Relaxed structures: InAs/AlAs0.25Sb0.75 on In0.875Al0.125As(001)

Each layer is strained to the substrate's lattice, and an alloy is one quasirandom cell.

Bulk InAs, strained in its (001) plane (InAs), relaxed in r2SCAN+rVV10:
{"group": "I-4m2", "cell": {"a": 4.267, "c": 6.147}, "sites": [["As", "2d", 0, 0.5, 0.75], ["In", "2a", 0, 0, 0]]}

A superlattice of the two layers (24 Al, 30 As, 24 In and 18 Sb atoms), relaxed in r2SCAN:
96
Lattice="8.5334 0 0 0 8.5334 0 0 0 36.5519" pbc="T T T"
In 0.002 0.064 0.716
In 0.034 4.198 0.667
In 4.235 4.276 0.763
In 4.269 8.526 0.817
As 6.427 4.258 2.231
As 2.108 0.009 2.301
As 6.43 0.011 2.296
As 2.107 4.256 2.292
In 2.13 2.134 3.844
In 6.404 2.152 3.821
In 2.107 6.398 3.822
In 6.429 6.384 3.8
As 4.273 6.396 5.326
As 4.273 2.138 5.363
As 8.528 2.138 5.374
As 8.529 6.395 5.38
In 8.531 0.002 6.908
In 0 4.265 6.915
In 4.267 4.277 6.893
In 4.27 8.524 6.886
As 2.139 4.268 8.441
As 6.395 4.268 8.44
As 2.139 8.532 8.44
As 6.395 8.532 8.439
In 2.135 2.136 9.982
In 6.398 2.134 9.976
In 2.134 6.398 9.984
In 6.399 6.4 9.977
As 4.271 2.139 11.521
As 8.529 2.139 11.522
As 4.271 6.395 11.518
As 8.528 6.395 11.518
In 4.268 -0.001 13.045
In 4.282 4.268 13.067
In 8.515 4.27 13.073
In 8.531 8.53 13.051
As 2.136 4.273 14.583
As 6.394 4.274 14.647
As 2.137 8.526 14.576
As 6.395 8.528 14.588
In 2.133 2.131 16.098
In 6.396 2.105 16.15
In 2.147 6.401 16.123
In 6.385 6.433 16.174
As 0.023 2.111 17.679
As 4.238 2.11 17.689
As 0.024 6.425 17.682
As 4.24 6.423 17.737
Al 0.011 4.271 18.933
Al 4.253 4.244 18.981
Al 0.096 8.532 19.026
Al 4.161 0.023 19.069
As 2.106 0.021 20.504
Sb 6.417 0.014 20.501
Sb 6.421 4.248 20.501
Sb 2.109 4.258 20.521
Al 2.121 6.515 21.94
Al 2.033 2.034 21.996
Al 6.404 6.401 22.03
Al 6.515 2.126 22.085
As 0.027 2.112 23.498
Sb 4.252 2.116 23.483
Sb 4.24 6.416 23.548
Sb 0.021 6.412 23.56
Al 0.002 0.13 24.997
Al 0.018 4.129 24.975
Al 4.268 0.034 25.088
Al 4.251 4.232 25.063
Sb 2.111 0.064 26.601
Sb 6.424 0.064 26.602
Sb 2.111 4.198 26.601
Sb 6.422 4.202 26.598
Al 2.117 6.398 28.053
Al 6.417 6.412 28.076
Al 2.132 2.13 28.258
Al 6.4 2.117 28.275
As 0.016 2.111 29.613
As 4.249 2.112 29.614
Sb 0.015 6.417 29.631
Sb 4.252 6.416 29.625
Al 0.007 4.149 31.017
Al 4.26 4.136 31.038
Al 0.093 0.115 31.099
Al 4.166 0.129 31.118
As 2.115 0.082 32.561
Sb 6.41 0.067 32.574
Sb 2.12 4.221 32.59
Sb 6.414 4.197 32.583
Al 2.132 6.531 33.943
Al 6.393 6.405 34.043
Al 2.035 2.038 34.124
Al 6.517 2.123 34.231
Sb 0.025 6.423 35.536
As 0.037 2.106 35.599
Sb 4.248 2.109 35.601
Sb 4.235 6.428 35.551
